Relaxed point defects in MgHg3Te4 (I-42m)

Each is one defect in a periodic cell, named by the atoms that it adds and removes. Nearby atoms may have rearranged, and its site needn't be the most stable one. Unless it was free, the lattice is the bulk crystal's, which may come from another functional.

Hg in place of one Te atom (Hg19Mg6Te23, charge -3, atomic moments summing to 0.6 μB), relaxed in r2SCAN+rVV10:
48
Lattice="3.2512 -9.7537 -6.5045 3.2512 9.7537 -6.5045 9.7537 -3.2512 6.5045" pbc="T T T"
Hg 8.459 -0.294 -10.749
Hg 6.38 2.128 -10.728
Hg 6.582 -3.119 -9.622
Te 4.95 -4.767 -8.044
Te 8.321 -1.563 -7.996
Te 4.983 1.739 -8.028
Hg 5.285 -7.558 -6.801
Mg 3.276 -3.246 -6.464
Hg 6.519 -0.047 -6.45
Mg 3.418 -9.606 -6.405
Mg 9.863 -3.207 -6.377
Mg 3.319 3.313 -6.435
Te 8.151 -4.863 -5.011
Te 14.685 -4.773 -4.881
Te 8.204 1.712 -4.896
Te 4.921 4.991 -4.88
Te 4.914 -1.692 -4.804
Te 11.499 -1.559 -4.848
Hg 6.051 -7.129 -3.922
Hg 9.776 0.026 -3.261
Hg 9.611 -6.406 -3.16
Hg 3.417 0.035 -3.15
Hg 6.492 3.274 -3.232
Hg 6.61 -3.42 -3.142
Hg 13.078 -3.175 -3.094
Te 8.022 -8.221 -1.682
Te 4.806 -5.035 -1.689
Te 11.434 -11.373 -1.568
Te 1.666 -1.59 -1.553
Te 8.133 -1.575 -1.562
Te 8.148 4.949 -1.595
Te 11.408 -4.87 -1.539
Te 11.415 1.639 -1.549
Te 4.892 1.769 -1.491
Mg 6.586 -6.454 -0.072
Hg 9.848 -9.496 -0.02
Hg 3.561 -3.215 0.003
Mg 6.478 0.046 -0.008
Hg 9.824 -3.162 0.099
Hg 9.757 3.311 0.109
Te 8.137 -4.869 1.647
Te 8.059 1.659 1.65
Te 11.473 -1.528 1.718
Te 4.84 -1.397 1.727
Te 11.569 -8.157 1.754
Hg 9.84 -6.488 3.315
Hg 6.487 -3.121 3.25
Hg 9.768 0.164 3.344

One interstitial Mg atom (Hg36Mg13Te48, charge +2), relaxed in r2SCAN+rVV10:
97
Lattice="-9.7537 -9.7537 -6.5045 9.7537 -9.7537 -6.5045 6.5025 -6.5025 13.0089" pbc="T T T"
Te 1.567 -17.845 -11.417
Hg -0.059 -16.239 -9.721
Te -4.819 -14.642 -8.153
Te 1.623 -14.646 -8.123
Mg 3.257 -22.751 -6.496
Mg 3.168 -16.254 -6.501
Hg -0.081 -13.059 -6.542
Hg -6.427 -13.046 -6.509
Hg 6.51 -12.894 -6.507
Mg 3.254 -9.745 -6.496
Te 1.618 -11.388 -4.968
Te 4.84 -21.138 -4.89
Te 1.623 -17.875 -4.894
Te -1.685 -14.655 -4.881
Te 4.817 -14.637 -4.897
Te -4.809 -11.373 -4.892
Te 8.186 -11.361 -4.88
Te -1.644 -8.148 -4.895
Te 4.838 -8.108 -4.928
Hg -6.759 -9.991 -3.493
Hg 6.485 -9.725 -3.351
Hg -0.051 -16.294 -3.279
Hg 0.041 -9.75 -3.305
Hg -3.273 -6.487 -3.349
Hg 3.207 -19.518 -3.243
Hg 6.483 -16.273 -3.173
Hg -3.258 -13.034 -3.18
Hg 9.792 -13.01 -3.223
Hg 3.255 -6.51 -3.209
Hg 2.999 -12.797 -3.01
Te 4.896 -24.372 -1.608
Te 4.867 -17.923 -1.606
Te 1.563 -14.679 -1.584
Te 8.109 -14.606 -1.619
Te -1.567 -11.395 -1.635
Te 4.94 -11.376 -1.631
Te -4.941 -8.112 -1.619
Te 1.603 -8.126 -1.614
Te 8.056 -8.113 -1.626
Te -1.578 -4.886 -1.619
Te 11.363 -11.377 -1.538
Mg 6.477 -25.977 -0.002
Hg 3.255 -22.718 -0.015
Mg 6.516 -19.491 -0.014
Hg 3.263 -16.27 0.042
Hg 9.708 -16.25 0.033
Mg -0.032 -13.035 0.007
Mg 6.484 -13.029 -0.015
Hg -3.24 -9.852 -0.02
Hg 3.312 -9.705 -0.023
Hg 9.668 -9.704 0.032
Mg -3.255 -6.499 -0.006
Mg 0.071 -6.489 0
Mg 6.484 -6.499 -0.004
Te 1.629 -11.398 1.529
Te 4.911 -21.098 1.586
Te 1.572 -17.906 1.603
Te 8.089 -17.9 1.62
Te -1.608 -14.657 1.602
Te 4.911 -14.626 1.612
Te 11.396 -14.608 1.591
Te 8.085 -11.429 1.598
Te -1.571 -8.115 1.607
Te 4.931 -8.121 1.625
Te 1.624 -4.867 1.603
Hg 3.274 -19.472 3.2
Hg -3.259 -13.043 3.183
Hg 3.249 -13.009 3.201
Hg 9.742 -13.029 3.236
Hg 3.273 -6.497 3.195
Hg 9.725 -19.508 3.257
Hg -0.002 -16.275 3.285
Hg 6.502 -16.263 3.293
Hg 12.977 -16.198 3.298
Hg 6.524 -9.801 3.277
Hg 0.252 -9.975 3.475
Te 11.333 -17.852 4.888
Te 4.825 -17.847 4.906
Te 1.647 -14.632 4.874
Te 8.143 -14.65 4.909
Te -1.689 -11.38 4.875
Te 11.327 -11.369 4.885
Te 4.804 -11.348 4.884
Te 8.134 -8.17 4.915
Te 1.664 -8.079 4.916
Te 4.826 -4.869 4.911
Te -1.629 -17.859 4.971
Hg 6.439 -13.005 6.442
Mg 3.234 -16.218 6.503
Hg 0.001 -13.006 6.47
Mg 9.736 -9.784 6.512
Mg 3.238 -9.736 6.513
Hg 6.474 -6.523 6.493
Te 8.141 -11.426 8.091
Te 1.61 -11.336 8.096
Te 4.8 -8.116 8.133
Hg 6.75 -9.514 9.523

One Mg vacancy (Hg36Mg11Te48, charge -2), relaxed in r2SCAN+rVV10:
95
Lattice="-9.7537 -9.7537 -6.5045 9.7537 -9.7537 -6.5045 6.5025 -6.5025 13.0089" pbc="T T T"
Te 1.399 -18.106 -11.61
Hg 0.144 -16.359 -9.863
Te 1.646 -21.151 -8.157
Te -1.652 -17.844 -8.156
Te 1.656 -14.671 -8.14
Hg 0 -19.497 -6.57
Hg -6.611 -12.891 -6.627
Mg 3.23 -22.733 -6.53
Mg 3.268 -16.246 -6.507
Hg 0.012 -13.025 -6.526
Mg -3.273 -9.753 -6.503
Mg 3.283 -9.753 -6.502
Hg 6.603 -12.896 -6.362
Te 8.356 -11.157 -5.1
Te 4.86 -21.18 -4.884
Te 1.647 -17.857 -4.908
Te -1.657 -14.654 -4.905
Te 4.875 -14.632 -4.902
Te 1.648 -11.362 -4.905
Te -4.895 -11.345 -4.907
Te 4.9 -8.162 -4.902
Te -1.661 -8.146 -4.889
Hg 6.623 -9.88 -3.356
Hg -6.61 -9.617 -3.36
Hg 3.247 -19.517 -3.26
Hg -0.013 -16.265 -3.255
Hg -3.294 -12.988 -3.281
Hg 9.61 -12.9 -3.345
Hg 3.294 -6.529 -3.272
Hg 6.501 -16.257 -3.244
Hg 3.255 -13.009 -3.24
Hg -0.008 -9.758 -3.247
Hg -3.235 -6.455 -3.211
Te 4.895 -17.908 -1.593
Te 1.592 -14.608 -1.598
Te 8.114 -14.59 -1.61
Te -1.611 -11.416 -1.604
Te 4.923 -11.388 -1.626
Te -4.916 -8.116 -1.625
Te 1.598 -8.1 -1.604
Te -1.595 -4.852 -1.59
Te 4.868 -4.877 -1.588
Te 5.104 -24.606 -1.404
Mg 6.509 -19.532 0.013
Hg 3.233 -16.267 0.023
Hg 9.77 -16.242 0.006
Mg -0.028 -13.025 0.032
Mg 6.495 -13.003 0.002
Hg -3.273 -9.757 0.002
Hg 3.252 -9.764 -0.006
Mg -0.005 -6.476 0.003
Mg 6.504 -6.512 -0.032
Te 4.911 -21.153 1.601
Te 1.58 -17.908 1.631
Te 8.116 -17.902 1.609
Te 4.887 -14.599 1.616
Te 11.429 -14.607 1.621
Te 1.601 -11.402 1.61
Te 8.109 -11.386 1.596
Te -1.602 -8.111 1.605
Te 4.891 -8.096 1.604
Te 1.582 -4.849 1.596
Te -1.609 -14.612 1.653
Hg 3.264 -19.56 3.227
Hg 9.757 -12.997 3.243
Hg 3.21 -6.463 3.222
Hg 9.808 -19.485 3.28
Hg -0.119 -16.403 3.349
Hg 6.503 -16.261 3.257
Hg 3.206 -13.031 3.301
Hg -0.031 -9.781 3.292
Hg 6.492 -9.75 3.255
Hg 13.118 -16.114 3.352
Hg -3.382 -13.105 3.361
Te 4.843 -17.867 4.896
Te 11.404 -17.842 4.908
Te 1.596 -14.675 4.908
Te 8.149 -14.646 4.908
Te -1.659 -11.398 4.914
Te 4.84 -11.353 4.906
Te 11.378 -11.382 4.914
Te 1.653 -8.153 4.896
Te 8.139 -8.147 4.915
Te 4.853 -4.863 4.904
Hg 13.115 -13.114 6.382
Hg 6.502 -12.991 6.527
Mg 9.76 -9.769 6.504
Mg 3.256 -9.738 6.542
Hg -0.098 -13.116 6.64
Hg 6.477 -6.503 6.572
Te 1.629 -11.38 8.097
Te 8.149 -11.344 8.137
Te 4.85 -8.165 8.168
Hg 6.649 -9.66 9.867
Te 7.895 -7.901 11.611

One Hg vacancy (Hg35Mg12Te48, charge -2), relaxed in r2SCAN+rVV10:
95
Lattice="-9.7537 -9.7537 -6.5045 9.7537 -9.7537 -6.5045 6.5025 -6.5025 13.0089" pbc="T T T"
Mg 0.07 -19.438 -12.925
Te 1.335 -17.687 -11.194
Te -1.439 -17.601 -8.304
Te 1.424 -14.915 -8.309
Te 1.625 -21.093 -8.083
Te -4.785 -14.639 -8.14
Mg 3.173 -16.183 -6.575
Hg 0.167 -13.136 -6.616
Hg -6.454 -13.035 -6.533
Hg 6.515 -12.954 -6.465
Mg -3.248 -9.774 -6.508
Mg 3.261 -9.737 -6.486
Te 1.623 -17.871 -4.954
Te 4.853 -21.163 -4.884
Te 4.835 -14.661 -4.915
Te -1.65 -14.644 -4.938
Te 1.638 -11.377 -4.921
Te -4.894 -11.327 -4.884
Te 8.128 -11.286 -4.858
Te -1.669 -8.141 -4.884
Te 4.911 -8.136 -4.928
Hg -6.691 -9.673 -3.424
Hg 3.218 -19.474 -3.275
Hg 0.001 -16.257 -3.311
Hg -3.254 -13.013 -3.289
Hg 3.268 -12.99 -3.251
Hg -0.002 -9.768 -3.264
Hg -3.343 -6.491 -3.257
Hg 3.333 -6.518 -3.256
Hg 6.48 -16.263 -3.244
Hg 9.756 -12.932 -3.237
Hg 6.588 -9.567 -3.097
Te 1.612 -21.1 -1.584
Te -1.596 -17.898 -1.612
Te 4.895 -17.931 -1.581
Te 1.597 -14.608 -1.614
Te 8.099 -14.599 -1.612
Te -1.62 -11.404 -1.599
Te 4.935 -11.373 -1.625
Te -4.989 -8.122 -1.644
Te 1.612 -8.103 -1.619
Te -1.64 -4.904 -1.6
Hg 9.56 -9.64 -0.118
Mg 6.571 -6.575 -0.071
Hg 3.235 -16.265 0.002
Hg 9.692 -16.288 0.031
Mg -0.007 -13.013 0.006
Mg 6.49 -13.003 0.009
Mg 12.973 -12.983 -0.005
Hg 3.256 -9.772 -0.01
Hg -3.311 -9.724 -0.034
Mg -0.004 -6.502 -0.005
Hg 3.356 -22.556 0.119
Mg 6.422 -19.582 0.08
Te 8.104 -17.975 1.643
Te 1.632 -17.936 1.629
Te -1.603 -14.617 1.628
Te 4.9 -14.624 1.62
Te 11.386 -14.622 1.603
Te 1.596 -11.4 1.616
Te 8.114 -11.388 1.594
Te -1.617 -8.113 1.6
Te 4.914 -8.104 1.582
Te 1.589 -4.875 1.599
Te 5.143 -21.32 1.81
Hg 3.424 -19.594 3.103
Hg 6.497 -9.761 3.249
Hg 3.242 -6.502 3.228
Hg 0.019 -16.284 3.267
Hg 6.477 -16.341 3.274
Hg 12.995 -16.245 3.311
Hg -3.262 -13.014 3.322
Hg 3.239 -13.029 3.26
Hg 9.758 -12.993 3.265
Hg -0.051 -9.783 3.289
Hg 9.654 -19.686 3.416
Te 4.851 -17.92 4.936
Te 11.309 -17.895 4.894
Te -1.649 -17.846 4.936
Te 8.132 -14.659 4.888
Te 1.626 -14.65 4.933
Te 4.846 -11.358 4.906
Te 1.633 -8.146 4.896
Te 4.842 -4.847 4.898
Te 14.629 -14.644 4.967
Te -1.647 -11.38 4.964
Hg 6.508 -13.009 6.523
Mg 3.223 -9.765 6.523
Mg 9.747 -9.747 6.517
Hg 6.496 -6.506 6.511
Hg -0.123 -13.193 6.64
Te 1.579 -11.365 8.084
Te 8.156 -11.358 8.138
Te 4.837 -8.153 8.127
Hg 6.498 -9.751 9.79
